Relaxed structures from a DFT study of Ru on Ti's site in TiSi2 (Fddd)

They can include metastable forms and reference structures, such as a clean host or a free molecule. Learned potentials proposed many of the starting structures, and made any amorphous part.

A periodic cell (RuSi64Ti31), relaxed in PBEsol:
96
Lattice="0 8.1787 -8.4994 0 -8.1787 -8.4994 -9.5211 8.1787 0" pbc="T T T"
Si -1.191 -0.699 -14.876
Ti -1.191 2.046 -14.876
Si -3.577 3.391 -14.873
Si -5.953 4.808 -14.875
Ti -8.339 6.131 -14.88
Si -8.327 8.88 -14.873
Si -2.39 1.34 -12.755
Ti -7.159 4.076 -12.76
Si -4.769 5.431 -12.756
Si -7.135 6.841 -12.756
Si -9.514 10.932 -12.755
Si -0.004 -2.765 -12.744
Si -2.382 -1.332 -12.745
Ti -0.001 -0.006 -12.748
Si -4.76 2.756 -12.749
Ti -2.381 4.099 -12.748
Si -7.144 9.515 -12.749
Si -1.199 -4.799 -10.625
Ti -1.195 -2.042 -10.626
Si -3.573 -0.706 -10.633
Si -5.952 0.705 -10.626
Si -1.199 0.714 -10.627
Ti -8.341 2.045 -10.634
Ti -3.563 2.045 -10.618
Si -5.952 3.385 -10.626
Si -1.184 3.379 -10.627
Si -8.329 4.804 -10.627
Si -3.575 4.804 -10.625
Ti -5.952 6.136 -10.626
Ti -1.187 6.136 -10.626
Si -8.329 7.468 -10.624
Si -3.575 7.468 -10.627
Si -5.952 8.886 -10.626
Ti -8.341 10.226 -10.618
Si -8.33 12.978 -10.634
Si -2.39 -5.426 -8.497
Ti -0.001 -4.08 -8.504
Si -2.382 -2.754 -8.506
Si -4.758 -1.339 -8.505
Si -0.004 -1.321 -8.507
Ti -7.136 0.002 -8.499
Ti -2.38 -0.007 -8.508
Si -9.514 1.34 -8.497
Si -4.764 1.346 -8.509
Si 0.001 1.304 -8.472
Si -7.144 2.756 -8.503
Si -2.383 2.789 -8.471
Ti -4.745 4.076 -8.492
Ti -0.002 4.1 -8.508
Si -7.134 5.431 -8.496
Si -2.378 5.413 -8.508
Si -4.769 6.841 -8.496
Si 0 6.846 -8.506
Ti -7.158 8.195 -8.492
Ti -2.381 8.173 -8.504
Si -4.76 9.515 -8.503
Si -7.14 10.925 -8.509
Ti -4.768 12.269 -8.499
Si -7.145 13.61 -8.505
Si -1.191 -3.386 -6.376
Ti -3.565 -2.038 -6.38
Si -5.951 -0.715 -6.375
Si -1.191 -0.714 -6.376
Si -3.597 0.689 -6.398
Ti -5.941 2.046 -6.376
Ru -1.19 2.046 -6.376
Si -8.327 3.391 -6.378
Si -3.596 3.404 -6.355
Si -5.95 4.808 -6.377
Si -1.191 4.806 -6.376
Ti -8.338 6.141 -6.372
Ti -3.565 6.131 -6.372
Si -5.953 7.464 -6.377
Si -8.307 8.868 -6.355
Si -3.577 8.881 -6.379
Ti -5.962 10.225 -6.376
Si -8.308 11.582 -6.398
Ti -4.745 0.017 -4.26
Si -2.384 1.304 -4.281
Si 0 2.789 -4.281
Ti -7.136 4.091 -4.253
Ti -4.767 8.181 -4.253
Si 0 -2.753 -4.246
Si -2.378 -1.321 -4.245
Ti -0.002 -0.007 -4.245
Si -4.763 2.747 -4.243
Ti -2.381 4.1 -4.245
Si -4.758 5.432 -4.247
Si -7.145 6.84 -4.247
Si -7.141 9.525 -4.244
Si -1.184 0.714 -2.125
Ti -3.563 2.048 -2.135
Si -5.952 3.388 -2.126
Si -3.573 4.799 -2.119
Ti -5.952 6.136 -2.126
Si -8.33 7.473 -2.119
